Relaxed structures from a DFT study of Ti substituting for Si at the (011) twin boundary in C54 TiSi2

They can include metastable forms and reference structures, such as a clean host or a free molecule. Learned potentials proposed many of the starting structures, and made any amorphous part.

A slab (127 Si and 65 Ti atoms), relaxed in r2SCAN with the first 40 atoms held:
192
Lattice="9.5577 5.9227 0 -9.5577 5.9227 0 0 0 36.36" pbc="T T F"
Si 0.636 0.672 14.702
Si -5.349 3.63 14.705
Si -0.57 3.63 14.705
Si 4.209 3.63 14.705
Si -4.143 6.595 14.702
Si 0.636 6.595 14.702
Si 5.415 6.595 14.702
Si -0.57 9.553 14.705
Si -2.964 2.669 15.547
Si 1.815 2.669 15.547
Si -6.527 5.633 15.548
Si -1.748 5.633 15.548
Si 3.031 5.633 15.548
Si 7.81 5.633 15.548
Si -2.964 8.592 15.547
Si 1.815 8.592 15.547
Ti -0.604 1.732 16.701
Ti -4.108 4.691 16.7
Ti 0.671 4.692 16.7
Ti 5.45 4.691 16.7
Ti -5.383 7.656 16.701
Ti -0.604 7.655 16.701
Ti 4.175 7.655 16.701
Ti 0.671 10.614 16.7
Si -2.963 2.673 17.856
Si 1.816 2.673 17.856
Si -6.526 5.635 17.856
Si -1.747 5.635 17.856
Si 3.032 5.635 17.856
Si 7.811 5.635 17.856
Si -2.963 8.596 17.856
Si 1.816 8.596 17.856
Si 0.637 0.671 18.694
Si -5.348 3.632 18.695
Si -0.569 3.632 18.695
Si 4.21 3.632 18.695
Si -4.142 6.594 18.694
Si 0.637 6.594 18.694
Si 5.416 6.594 18.694
Si -0.569 9.555 18.695
Si -0.214 3.078 6.498
Si 4.565 3.078 6.498
Si -0.212 8.999 6.498
Si 4.566 9 6.499
Si -5.429 5.34 6.906
Si -0.651 5.341 6.905
Si 4.128 5.34 6.906
Si -0.651 11.262 6.907
Ti -2.95 4.286 7.746
Ti 1.828 4.286 7.746
Ti 6.607 4.286 7.747
Ti 1.829 10.209 7.746
Ti -1.767 1.413 7.801
Ti -6.546 7.336 7.801
Ti -1.768 7.336 7.801
Ti 3.011 7.336 7.8
Si -8.889 6.335 8.734
Si -4.11 6.335 8.734
Si 0.668 6.335 8.734
Si 5.447 6.335 8.734
Si -5.333 3.396 8.818
Si -0.554 3.397 8.818
Si 4.225 3.397 8.818
Si -0.554 9.319 8.818
Si -2.967 2.441 9.727
Si 1.812 2.441 9.727
Si -6.502 5.354 9.726
Si -1.723 5.354 9.725
Si 3.056 5.354 9.725
Si 7.835 5.354 9.725
Si -2.967 8.363 9.727
Si 1.812 8.363 9.727
Ti -0.564 1.477 10.703
Ti -4.131 4.471 10.728
Ti 0.648 4.471 10.728
Ti 5.427 4.471 10.728
Ti -5.343 7.4 10.703
Ti -0.564 7.4 10.703
Ti 4.215 7.4 10.704
Ti 0.648 10.394 10.728
Si -1.752 3.527 11.686
Si 3.026 3.527 11.686
Si -7.726 6.507 11.668
Si -2.947 6.507 11.668
Si 1.831 6.507 11.668
Si 6.611 6.507 11.668
Si -1.752 9.45 11.686
Si 3.026 9.45 11.686
Si 0.621 2.517 12.719
Si -5.333 5.481 12.723
Si -0.554 5.48 12.723
Si 4.225 5.48 12.723
Si -4.157 8.44 12.718
Si 0.622 8.44 12.719
Si 5.4 8.44 12.719
Si -0.554 11.403 12.723
Ti -1.749 1.593 13.671
Ti -2.965 4.554 13.672
Ti 1.814 4.554 13.672
Ti 6.593 4.553 13.672
Ti -6.528 7.516 13.67
Ti -1.749 7.516 13.671
Ti 3.03 7.516 13.67
Ti 1.814 10.476 13.672
Ti -1.745 1.596 19.731
Ti -2.965 4.557 19.729
Ti 1.812 4.556 19.727
Ti 6.593 4.554 19.728
Ti -6.524 7.519 19.729
Ti -1.745 7.519 19.73
Ti 3.033 7.519 19.73
Ti 1.812 10.478 19.727
Si 0.622 2.531 20.684
Si -5.334 5.489 20.68
Si -0.555 5.489 20.683
Si 4.224 5.49 20.681
Si -4.155 8.448 20.681
Si 0.622 8.449 20.683
Si 5.404 8.453 20.681
Si -0.557 11.409 20.68
Si -1.759 3.55 21.731
Si 3.023 3.541 21.724
Si -7.737 6.496 21.716
Si -2.953 6.5 21.727
Si 1.821 6.505 21.726
Si 6.597 6.501 21.726
Si -1.755 9.457 21.732
Si 3.022 9.467 21.725
Ti -0.57 1.498 22.673
Ti -4.154 4.467 22.682
Ti 0.627 4.471 22.689
Ti 5.41 4.451 22.674
Ti -5.339 7.421 22.679
Ti -0.563 7.41 22.685
Ti 4.213 7.417 22.667
Ti 0.626 10.38 22.677
Si -2.968 2.429 23.633
Si 1.822 2.427 23.631
Si -6.541 5.392 23.634
Si 3.028 5.377 23.631
Si 7.803 5.375 23.636
Si -2.954 8.325 23.645
Si 1.816 8.341 23.629
Si -1.771 5.381 23.659
Si 5.401 6.362 24.649
Si 0.626 0.466 24.651
Si -5.36 3.438 24.652
Si -0.549 3.432 24.678
Si 4.236 3.427 24.679
Si -4.16 6.385 24.693
Si 0.62 6.386 24.691
Si -0.567 9.326 24.677
Ti -1.752 1.425 25.617
Ti 1.832 4.35 25.641
Ti 6.602 4.344 25.639
Ti -6.52 7.323 25.619
Ti 3.012 7.354 25.634
Ti 1.815 10.296 25.633
Ti -2.954 4.368 25.699
Ti -1.761 7.303 25.676
Si 5.365 8.2 26.532
Si 0.641 2.291 26.581
Si 4.195 5.309 26.611
Si -4.132 8.236 26.637
Si -0.588 11.227 26.573
Si -5.355 5.311 26.748
Si -0.554 5.323 26.734
Si 0.629 8.274 26.663
Si 1.802 6.25 27.498
Si -7.703 6.297 27.541
Si 6.562 6.283 27.466
Si -1.579 3.322 27.6
Si 3.109 3.341 27.573
Si -1.739 9.245 27.643
Si 2.998 9.209 27.584
Si -2.991 6.261 27.663
Ti -3.925 3.967 28.525
Ti 0.814 4.135 28.535
Ti -0.632 1.216 28.582
Ti 5.441 4.288 28.577
Ti 4.109 7.191 28.577
Ti -5.373 7.268 28.647
Ti 0.578 10.301 28.605
Ti -0.507 7.256 28.702
Si 7.759 4.841 29.603
Si -2.9 8.227 29.611
Ti -6.254 4.713 29.693
Si 6.403 6.779 29.746
Si 1.879 8.432 29.708
Si 1.894 6.111 29.839
Si -7.888 6.656 29.834
Si -3.55 5.96 30

A slab (127 Si and 65 Ti atoms), relaxed in r2SCAN with the first 40 atoms held:
192
Lattice="9.5577 5.9227 0 -9.5577 5.9227 0 0 0 36.36" pbc="T T F"
Si 0.636 0.672 14.702
Si -5.349 3.63 14.705
Si -0.57 3.63 14.705
Si 4.209 3.63 14.705
Si -4.143 6.595 14.702
Si 0.636 6.595 14.702
Si 5.415 6.595 14.702
Si -0.57 9.553 14.705
Si -2.964 2.669 15.547
Si 1.815 2.669 15.547
Si -6.527 5.633 15.548
Si -1.748 5.633 15.548
Si 3.031 5.633 15.548
Si 7.81 5.633 15.548
Si -2.964 8.592 15.547
Si 1.815 8.592 15.547
Ti -0.604 1.732 16.701
Ti -4.108 4.691 16.7
Ti 0.671 4.692 16.7
Ti 5.45 4.691 16.7
Ti -5.383 7.656 16.701
Ti -0.604 7.655 16.701
Ti 4.175 7.655 16.701
Ti 0.671 10.614 16.7
Si -2.963 2.673 17.856
Si 1.816 2.673 17.856
Si -6.526 5.635 17.856
Si -1.747 5.635 17.856
Si 3.032 5.635 17.856
Si 7.811 5.635 17.856
Si -2.963 8.596 17.856
Si 1.816 8.596 17.856
Si 0.637 0.671 18.694
Si -5.348 3.632 18.695
Si -0.569 3.632 18.695
Si 4.21 3.632 18.695
Si -4.142 6.594 18.694
Si 0.637 6.594 18.694
Si 5.416 6.594 18.694
Si -0.569 9.555 18.695
Si -0.215 3.077 6.499
Si 4.564 3.079 6.498
Si -0.213 8.999 6.499
Si 4.565 9.002 6.498
Si -5.431 5.341 6.906
Si -0.651 5.34 6.906
Si 4.127 5.341 6.906
Si -0.651 11.262 6.906
Ti -2.95 4.286 7.746
Ti 1.828 4.285 7.747
Ti 6.607 4.286 7.746
Ti 1.828 10.208 7.747
Ti -1.768 1.412 7.801
Ti -6.546 7.336 7.801
Ti -1.768 7.335 7.801
Ti 3.011 7.337 7.801
Si -8.889 6.335 8.734
Si -4.11 6.335 8.734
Si 0.668 6.335 8.734
Si 5.447 6.335 8.734
Si -5.333 3.397 8.818
Si -0.554 3.396 8.818
Si 4.225 3.397 8.818
Si -0.554 9.319 8.818
Si -2.967 2.44 9.727
Si 1.812 2.441 9.727
Si -6.502 5.354 9.726
Si -1.723 5.354 9.726
Si 3.056 5.354 9.726
Si 7.835 5.354 9.726
Si -2.967 8.363 9.727
Si 1.812 8.363 9.728
Ti -0.564 1.477 10.704
Ti -4.131 4.471 10.728
Ti 0.648 4.471 10.728
Ti 5.427 4.471 10.728
Ti -5.343 7.4 10.703
Ti -0.564 7.4 10.704
Ti 4.215 7.4 10.703
Ti 0.648 10.393 10.728
Si -1.753 3.527 11.686
Si 3.026 3.527 11.686
Si -7.727 6.507 11.668
Si -2.947 6.507 11.669
Si 1.831 6.507 11.669
Si 6.61 6.507 11.668
Si -1.752 9.45 11.686
Si 3.026 9.45 11.686
Si 0.622 2.517 12.719
Si -5.333 5.481 12.723
Si -0.555 5.48 12.723
Si 4.225 5.48 12.723
Si -4.157 8.44 12.718
Si 0.622 8.44 12.719
Si 5.4 8.44 12.719
Si -0.555 11.403 12.723
Ti -1.749 1.593 13.671
Ti -2.965 4.553 13.672
Ti 1.814 4.554 13.672
Ti 6.593 4.553 13.672
Ti -6.528 7.516 13.67
Ti -1.749 7.516 13.671
Ti 3.03 7.515 13.671
Ti 1.814 10.476 13.672
Ti -1.742 1.593 19.724
Ti -2.967 4.557 19.722
Ti 1.814 4.557 19.732
Ti 6.593 4.558 19.729
Ti -6.524 7.517 19.731
Ti -1.745 7.518 19.727
Ti 3.032 7.52 19.732
Ti 1.811 10.476 19.728
Si 0.627 2.522 20.678
Si -5.335 5.486 20.676
Si -0.558 5.492 20.686
Si 4.224 5.49 20.676
Si 0.616 8.45 20.691
Si -4.156 8.451 20.683
Si 5.404 8.456 20.677
Si -0.552 11.409 20.686
Si -1.751 3.535 21.706
Si 3.027 3.537 21.733
Si -7.736 6.489 21.728
Si -2.959 6.497 21.72
Si 1.821 6.505 21.731
Si 6.6 6.505 21.714
Si -1.756 9.464 21.73
Si 3.017 9.47 21.729
Ti -0.554 1.503 22.677
Ti -4.156 4.463 22.676
Ti 0.636 4.46 22.674
Ti 5.41 4.464 22.674
Ti -5.344 7.409 22.676
Ti -0.564 7.425 22.708
Ti 4.213 7.434 22.667
Ti 0.617 10.378 22.709
Si -2.951 2.443 23.621
Si 1.835 2.411 23.641
Si -1.758 5.352 23.613
Si 3.03 5.384 23.634
Si 7.811 5.4 23.626
Si -2.973 8.333 23.611
Si 1.828 8.342 23.64
Si -6.545 5.38 23.657
Si 5.406 6.415 24.64
Si 0.636 0.45 24.672
Si -5.336 3.443 24.689
Si -0.521 3.44 24.679
Si 4.229 3.424 24.68
Si -4.17 6.381 24.692
Si 0.661 6.381 24.685
Si -0.614 9.359 24.757
Ti -1.742 7.225 25.548
Ti -1.729 1.434 25.589
Ti 1.853 4.325 25.645
Ti 6.565 4.406 25.582
Ti -2.941 4.364 25.674
Ti -6.498 7.321 25.66
Ti 3.018 7.346 25.652
Ti 1.832 10.255 25.681
Si 0.679 2.31 26.639
Si -0.541 5.26 26.633
Si 4.206 5.287 26.596
Si 5.436 8.203 26.575
Si -0.556 11.3 26.623
Si -5.319 5.291 26.723
Si -4.08 8.265 26.678
Si 0.665 8.18 26.759
Si 6.669 6.235 27.467
Ti -1.644 9.122 27.492
Si -1.649 3.277 27.586
Si 3.08 3.277 27.638
Si 1.836 6.215 27.553
Si -7.714 6.273 27.564
Si -2.88 6.297 27.592
Si 3.097 9.22 27.66
Ti -3.95 4.11 28.533
Ti 4.179 7.129 28.546
Ti 0.637 4.234 28.566
Ti 5.41 4.366 28.623
Ti 0.609 10.245 28.637
Ti -0.531 1.273 28.669
Ti -5.319 7.145 28.672
Ti -0.507 7.008 28.782
Si 7.816 4.888 29.449
Si 1.803 2.309 29.512
Si -3.019 8.207 29.457
Si 1.774 8.175 29.454
Si 6.487 6.816 29.753
Si -7.357 5.946 29.874
Si 2.214 5.905 29.86
Si -2.852 5.96 29.944

A slab (127 Si and 65 Ti atoms), relaxed in r2SCAN with the first 40 atoms held:
192
Lattice="9.5577 5.9227 0 -9.5577 5.9227 0 0 0 36.36" pbc="T T F"
Si 0.636 0.672 14.702
Si -5.349 3.63 14.705
Si -0.57 3.63 14.705
Si 4.209 3.63 14.705
Si -4.143 6.595 14.702
Si 0.636 6.595 14.702
Si 5.415 6.595 14.702
Si -0.57 9.553 14.705
Si -2.964 2.669 15.547
Si 1.815 2.669 15.547
Si -6.527 5.633 15.548
Si -1.748 5.633 15.548
Si 3.031 5.633 15.548
Si 7.81 5.633 15.548
Si -2.964 8.592 15.547
Si 1.815 8.592 15.547
Ti -0.604 1.732 16.701
Ti -4.108 4.691 16.7
Ti 0.671 4.692 16.7
Ti 5.45 4.691 16.7
Ti -5.383 7.656 16.701
Ti -0.604 7.655 16.701
Ti 4.175 7.655 16.701
Ti 0.671 10.614 16.7
Si -2.963 2.673 17.856
Si 1.816 2.673 17.856
Si -6.526 5.635 17.856
Si -1.747 5.635 17.856
Si 3.032 5.635 17.856
Si 7.811 5.635 17.856
Si -2.963 8.596 17.856
Si 1.816 8.596 17.856
Si 0.637 0.671 18.694
Si -5.348 3.632 18.695
Si -0.569 3.632 18.695
Si 4.21 3.632 18.695
Si -4.142 6.594 18.694
Si 0.637 6.594 18.694
Si 5.416 6.594 18.694
Si -0.569 9.555 18.695
Ti -1.19 9.098 6.105
Si -0.722 3.935 6.615
Si 4.149 3.901 6.572
Si 0.612 1.992 6.729
Si -3.85 8.043 6.655
Si 4.977 8.605 6.687
Si 0.755 7.825 6.831
Si -0.606 11.364 6.812
Si -5.448 5.074 6.953
Ti -6.532 7.417 7.666
Ti 1.717 10.213 7.696
Ti -1.81 1.543 7.759
Ti -3.011 4.291 7.846
Ti 1.781 4.27 7.761
Ti 6.561 4.437 7.768
Ti -1.699 7.167 7.827
Ti 3.091 7.186 7.771
Si -4.176 6.42 8.573
Si -0.635 9.366 8.624
Si 0.635 0.457 8.696
Si -5.408 3.357 8.802
Si 0.708 6.35 8.787
Si 5.478 6.453 8.782
Si -0.61 3.449 8.903
Si 4.194 3.44 8.871
Si 1.82 2.416 9.744
Si -6.547 5.393 9.664
Si 3.032 5.374 9.745
Si 7.813 5.426 9.736
Si 1.825 8.328 9.705
Si -2.983 2.444 9.803
Si -1.79 5.372 9.811
Si -2.968 8.344 9.754
Ti -0.552 1.502 10.718
Ti -4.172 4.469 10.732
Ti 5.43 4.479 10.731
Ti -5.337 7.401 10.673
Ti -0.575 7.431 10.697
Ti 4.209 7.413 10.744
Ti 0.621 10.364 10.654
Ti 0.647 4.453 10.754
Si -1.757 3.511 11.722
Si 3.03 3.505 11.689
Si -7.728 6.473 11.665
Si -2.973 6.505 11.68
Si 1.823 6.492 11.682
Si 6.62 6.502 11.688
Si -1.762 9.46 11.669
Si 3.004 9.459 11.671
Si 0.635 2.495 12.732
Si -5.347 5.476 12.723
Si -0.565 5.486 12.725
Si 4.22 5.471 12.729
Si -4.168 8.446 12.717
Si 0.614 8.447 12.706
Si 5.405 8.442 12.733
Si -0.541 11.395 12.707
Ti -1.737 1.585 13.679
Ti -2.971 4.555 13.678
Ti 1.812 4.551 13.667
Ti 6.594 4.554 13.671
Ti -6.525 7.509 13.675
Ti -1.751 7.518 13.666
Ti 3.033 7.516 13.667
Ti 1.809 10.47 13.672
Ti -1.745 1.597 19.732
Ti -2.967 4.556 19.73
Ti 1.813 4.557 19.727
Ti 6.592 4.555 19.728
Ti -6.524 7.518 19.73
Ti -1.743 7.518 19.73
Ti 3.034 7.518 19.727
Ti 1.812 10.478 19.727
Si 0.625 2.531 20.684
Si -5.337 5.488 20.679
Si -0.553 5.488 20.681
Si 4.224 5.491 20.683
Si 0.623 8.448 20.682
Si 5.4 8.449 20.682
Si -4.155 8.451 20.681
Si -0.555 11.411 20.681
Si -1.757 3.546 21.729
Si 3.024 3.545 21.723
Si -7.74 6.496 21.721
Si -2.955 6.496 21.721
Si 1.825 6.501 21.725
Si 6.602 6.505 21.728
Si -1.755 9.46 21.726
Si 3.022 9.46 21.724
Ti -0.566 1.498 22.671
Ti -4.152 4.457 22.671
Ti 0.623 4.468 22.687
Ti 5.411 4.466 22.68
Ti -5.345 7.418 22.671
Ti -0.562 7.416 22.683
Ti 4.218 7.418 22.685
Ti 0.629 10.374 22.679
Si -2.957 2.423 23.638
Si 1.813 2.427 23.628
Si -6.533 5.377 23.635
Si 3.023 5.38 23.638
Si 7.805 5.376 23.635
Si -2.952 8.342 23.639
Si 1.825 8.335 23.638
Si -1.769 5.387 23.651
Si 0.618 0.449 24.658
Si -5.332 3.424 24.676
Si -0.577 3.432 24.664
Si 4.239 3.427 24.671
Si -4.141 6.374 24.65
Si 0.621 6.386 24.694
Si 5.414 6.378 24.678
Si -0.553 9.344 24.686
Ti -1.764 1.421 25.644
Ti 6.616 4.331 25.644
Ti -6.523 7.338 25.598
Ti -1.74 7.313 25.646
Ti 3.038 7.324 25.633
Ti 1.823 10.283 25.648
Ti -2.943 4.377 25.703
Ti 1.825 4.356 25.655
Si 0.602 2.3 26.555
Si -5.349 5.319 26.589
Si 4.222 5.298 26.648
Si -4.123 8.216 26.582
Si 0.66 8.245 26.645
Si -0.601 11.21 26.612
Si 5.424 8.259 26.673
Si -0.568 5.319 26.76
Si 1.847 6.243 27.539
Si 6.557 6.243 27.52
Si -7.751 6.311 27.468
Si 3.123 3.313 27.556
Si -1.726 9.201 27.643
Si 3.054 9.25 27.645
Si -1.71 3.336 27.692
Si -2.958 6.333 27.657
Ti -0.665 1.234 28.537
Ti 0.828 4.086 28.528
Ti 5.458 4.153 28.534
Ti -4.225 4.343 28.592
Ti -5.38 7.224 28.571
Ti 4.191 7.179 28.64
Ti 0.667 10.267 28.573
Ti -0.467 7.221 28.692
Si -3.086 2.331 29.486
Si -2.826 7.96 29.493
Si -6.533 4.93 29.603
Si 1.872 8.328 29.565
Si -7.937 6.809 29.749
Si 6.794 5.999 29.848
Si 1.847 6.047 29.879

A slab (128 Si and 64 Ti atoms), relaxed in r2SCAN with the first 40 atoms held:
192
Lattice="9.5577 5.9227 0 -9.5577 5.9227 0 0 0 36.36" pbc="T T F"
Si 0.636 0.672 14.702
Si -5.349 3.63 14.705
Si -0.57 3.63 14.705
Si 4.209 3.63 14.705
Si -4.143 6.595 14.702
Si 0.636 6.595 14.702
Si 5.415 6.595 14.702
Si -0.57 9.553 14.705
Si -2.964 2.669 15.547
Si 1.815 2.669 15.547
Si -6.527 5.633 15.548
Si -1.748 5.633 15.548
Si 3.031 5.633 15.548
Si 7.81 5.633 15.548
Si -2.964 8.592 15.547
Si 1.815 8.592 15.547
Ti -0.604 1.732 16.701
Ti -4.108 4.691 16.7
Ti 0.671 4.692 16.7
Ti 5.45 4.691 16.7
Ti -5.383 7.656 16.701
Ti -0.604 7.655 16.701
Ti 4.175 7.655 16.701
Ti 0.671 10.614 16.7
Si -2.963 2.673 17.856
Si 1.816 2.673 17.856
Si -6.526 5.635 17.856
Si -1.747 5.635 17.856
Si 3.032 5.635 17.856
Si 7.811 5.635 17.856
Si -2.963 8.596 17.856
Si 1.816 8.596 17.856
Si 0.637 0.671 18.694
Si -5.348 3.632 18.695
Si -0.569 3.632 18.695
Si 4.21 3.632 18.695
Si -4.142 6.594 18.694
Si 0.637 6.594 18.694
Si 5.416 6.594 18.694
Si -0.569 9.555 18.695
Si -0.709 9.323 6.426
Si 4.165 3.867 6.587
Si -0.709 3.977 6.629
Si 0.644 2.072 6.742
Si -4.112 7.763 6.71
Si -0.344 11.625 6.659
Si 0.904 7.764 6.832
Si -5.324 5.276 6.889
Si 5.288 8.084 6.883
Ti -1.753 1.546 7.748
Ti 6.618 4.273 7.678
Ti -6.547 7.427 7.719
Ti 1.73 10.242 7.682
Ti -3.029 4.286 7.796
Ti 1.785 4.306 7.768
Ti 3.123 7.138 7.79
Ti -1.743 7.274 7.762
Si -5.408 3.405 8.642
Si 0.659 0.475 8.735
Si -4.166 6.362 8.731
Si 5.539 6.413 8.724
Si 0.636 6.336 8.79
Si -0.615 9.328 8.823
Si 4.183 3.432 8.882
Si -0.596 3.452 8.911
Si -6.544 5.404 9.672
Si 7.808 5.415 9.695
Si -2.981 8.342 9.734
Si 1.82 8.317 9.702
Si -2.979 2.435 9.785
Si 1.806 2.436 9.772
Si -1.792 5.396 9.753
Si 3.02 5.366 9.764
Ti -0.561 1.504 10.724
Ti -4.179 4.453 10.708
Ti 5.429 4.475 10.725
Ti -5.351 7.414 10.718
Ti -0.581 7.423 10.711
Ti 4.216 7.417 10.704
Ti 0.643 10.377 10.684
Ti 0.64 4.466 10.773
Si -1.767 3.524 11.708
Si 3.028 3.521 11.708
Si -7.728 6.484 11.672
Si -2.972 6.477 11.691
Si 1.826 6.5 11.689
Si 6.619 6.495 11.682
Si -1.762 9.463 11.669
Si 3.014 9.461 11.66
Si 0.628 2.504 12.737
Si -5.344 5.47 12.72
Si -0.571 5.485 12.734
Si 4.222 5.479 12.721
Si -4.16 8.44 12.725
Si 0.622 8.448 12.711
Si 5.399 8.44 12.717
Si -0.547 11.395 12.712
Ti -1.741 1.587 13.674
Ti -2.973 4.55 13.681
Ti 1.81 4.555 13.674
Ti 6.593 4.554 13.67
Ti -6.525 7.511 13.674
Ti -1.75 7.521 13.663
Ti 3.034 7.517 13.668
Ti 1.812 10.472 13.669
Ti -1.745 1.597 19.731
Ti -2.966 4.556 19.73
Ti 1.813 4.557 19.727
Ti 6.592 4.556 19.727
Ti -6.524 7.518 19.73
Ti -1.744 7.518 19.73
Ti 3.034 7.518 19.728
Ti 1.812 10.478 19.727
Si 0.625 2.532 20.683
Si -5.337 5.488 20.679
Si -0.553 5.488 20.681
Si 4.224 5.491 20.683
Si 0.623 8.448 20.682
Si 5.4 8.45 20.682
Si -4.155 8.451 20.681
Si -0.555 11.411 20.681
Si -1.757 3.547 21.73
Si 3.024 3.545 21.723
Si -7.74 6.496 21.721
Si -2.955 6.496 21.722
Si 1.825 6.501 21.725
Si 6.602 6.506 21.729
Si -1.755 9.46 21.727
Si 3.023 9.46 21.724
Ti -0.566 1.499 22.671
Ti -4.152 4.458 22.671
Ti 0.623 4.468 22.687
Ti 5.411 4.466 22.681
Ti -5.345 7.418 22.672
Ti -0.561 7.417 22.683
Ti 4.218 7.418 22.684
Ti 0.629 10.374 22.679
Si -2.956 2.423 23.638
Si 1.813 2.428 23.629
Si -6.533 5.377 23.634
Si 3.023 5.38 23.638
Si 7.805 5.377 23.635
Si -2.952 8.342 23.639
Si 1.825 8.335 23.638
Si -1.769 5.388 23.651
Si 0.618 0.45 24.658
Si -5.332 3.424 24.677
Si -0.576 3.433 24.664
Si 4.239 3.428 24.671
Si -4.141 6.374 24.651
Si 0.621 6.386 24.694
Si 5.415 6.379 24.678
Si -0.553 9.344 24.686
Ti -1.764 1.421 25.644
Ti 6.616 4.331 25.644
Ti -6.523 7.338 25.598
Ti -1.741 7.313 25.646
Ti 3.039 7.324 25.633
Ti 1.823 10.283 25.647
Ti -2.943 4.378 25.703
Ti 1.825 4.356 25.656
Si 0.602 2.301 26.557
Si -5.348 5.319 26.589
Si 4.222 5.297 26.648
Si -4.123 8.215 26.583
Si 0.66 8.245 26.644
Si -0.602 11.211 26.611
Si 5.425 8.26 26.673
Si -0.569 5.321 26.762
Si 1.848 6.244 27.538
Si 6.558 6.244 27.521
Si -7.753 6.312 27.466
Si 3.123 3.313 27.557
Si -1.726 9.202 27.642
Si 3.054 9.251 27.641
Si -1.709 3.336 27.69
Si -2.958 6.333 27.659
Ti -0.665 1.234 28.538
Ti 0.829 4.089 28.529
Ti 5.458 4.153 28.535
Ti -4.225 4.341 28.592
Ti -5.383 7.219 28.572
Ti 4.193 7.181 28.64
Ti 0.667 10.265 28.569
Ti -0.464 7.226 28.694
Si -3.081 2.333 29.487
Si -2.824 7.963 29.493
Si -6.534 4.911 29.612
Si 1.883 8.335 29.57
Si -7.934 6.796 29.749
Si 6.793 6 29.849
Si 1.848 6.051 29.878
